Relaxed surfaces of Hf2Si3Al (Amm2)

Miller indices refer to the conventional cell with roughly a = 3.7 Å, b = 3.7 Å, c = 14.7 Å. A slab's termination, or an adsorbate's site, needn't be the most stable one. Unless it was free, the lattice is the bulk crystal's, which may come from another functional.

A (001) slab (1 Al, 2 Hf and 3 Si atoms), relaxed in RPBE with the first 2 atoms held:
6
Lattice="3.7198 0 0 0 3.7776 0 0 0 20.5956" pbc="T T F"
Al 0 0 10.303
Si 1.86 1.889 10.287
Si 1.86 0 7.747
Hf 0 1.889 8.089
Hf 1.86 0 12.51
Si 0 1.889 12.845

A (001) slab with H added as an adsorbate (2 Al, 1 H, 4 Hf and 6 Si atoms), relaxed in RPBE with the first 8 atoms held:
13
Lattice="3.7198 3.7776 0 -3.7198 3.7776 0 0 0 20.5956" pbc="T T F"
Si -1.86 3.778 6.497
Si 1.86 3.778 6.497
Hf 0 1.889 6.839
Hf 0 5.666 6.839
Si -1.86 1.889 9.037
Si 1.86 1.889 9.037
Al 0 0 9.053
Al 0 3.778 9.053
Hf -1.86 3.778 11.28
Hf 1.86 3.778 11.28
Si 0 5.666 11.272
Si 0 1.889 12.271
H 0 1.889 13.804

A (001) slab with H added as an adsorbate (2 Al, 1 H, 4 Hf and 6 Si atoms), relaxed in RPBE with the first 8 atoms held:
13
Lattice="3.7198 3.7776 0 -3.7198 3.7776 0 0 0 20.5956" pbc="T T F"
Si -1.86 3.778 6.497
Si 1.86 3.778 6.497
Hf 0 1.889 6.839
Hf 0 5.666 6.839
Si -1.86 1.889 9.037
Si 1.86 1.889 9.037
Al 0 0 9.053
Al 0 3.778 9.053
Hf 1.888 3.747 11.221
Hf -1.835 3.728 11.328
Si 0.021 5.631 11.35
Si -0.022 1.896 11.946
H -0.87 2.846 13.02

A (001) slab (2 Al, 4 Hf and 6 Si atoms), relaxed in RPBE with the first 8 atoms held:
12
Lattice="3.7198 3.7776 0 -3.7198 3.7776 0 0 0 20.5956" pbc="T T F"
Si 0 1.889 6.5
Si 0 5.666 6.5
Hf -1.86 3.778 6.836
Hf 1.86 3.778 6.836
Al 0 0 9.043
Al 0 3.778 9.043
Si -1.86 1.889 9.058
Si 1.86 1.889 9.058
Hf -0.001 1.889 11.259
Hf -0.001 5.666 11.259
Si -1.86 3.777 11.603
Si 1.859 3.777 11.566

A (001) slab with N added as an adsorbate (2 Al, 4 Hf, 1 N and 6 Si atoms), relaxed in RPBE with the first 8 atoms held:
13
Lattice="3.7198 3.7776 0 -3.7198 3.7776 0 0 0 20.5956" pbc="T T F"
Si -1.86 3.778 6.497
Si 1.86 3.778 6.497
Hf 0 1.889 6.839
Hf 0 5.666 6.839
Si -1.86 1.889 9.037
Si 1.86 1.889 9.037
Al 0 0 9.053
Al 0 3.778 9.053
Si -0.279 5.667 11.129
Hf -1.849 3.537 11.36
Hf 1.87 4.019 11.36
Si 0.33 1.889 12.063
N -1.349 1.889 12.557

A (001) slab with N added as an adsorbate (2 Al, 4 Hf, 1 N and 6 Si atoms), relaxed in RPBE with the first 8 atoms held:
13
Lattice="3.7198 3.7776 0 -3.7198 3.7776 0 0 0 20.5956" pbc="T T F"
Si 0 1.889 6.5
Si 0 5.666 6.5
Hf -1.86 3.778 6.836
Hf 1.86 3.778 6.836
Al 0 0 9.043
Al 0 3.778 9.043
Si -1.86 1.889 9.058
Si 1.86 1.889 9.058
Si 1.707 3.778 11.119
Hf 0.087 1.681 11.375
Hf 0.087 5.874 11.375
Si -1.452 3.778 12.162
N -3.147 3.778 12.562

A (001) slab with N added as an adsorbate (2 Al, 4 Hf, 1 N and 6 Si atoms), relaxed in RPBE with the first 8 atoms held:
13
Lattice="3.7198 3.7776 0 -3.7198 3.7776 0 0 0 20.5956" pbc="T T F"
Si -1.86 3.778 6.497
Si 1.86 3.778 6.497
Hf 0 1.889 6.839
Hf 0 5.666 6.839
Si -1.86 1.889 9.037
Si 1.86 1.889 9.037
Al 0 0 9.053
Al 0 3.778 9.053
Si 0 5.545 11.096
Hf -2.045 3.864 11.372
Hf 2.045 3.864 11.372
Si 0 2.269 12.156
N 0 0.58 12.568
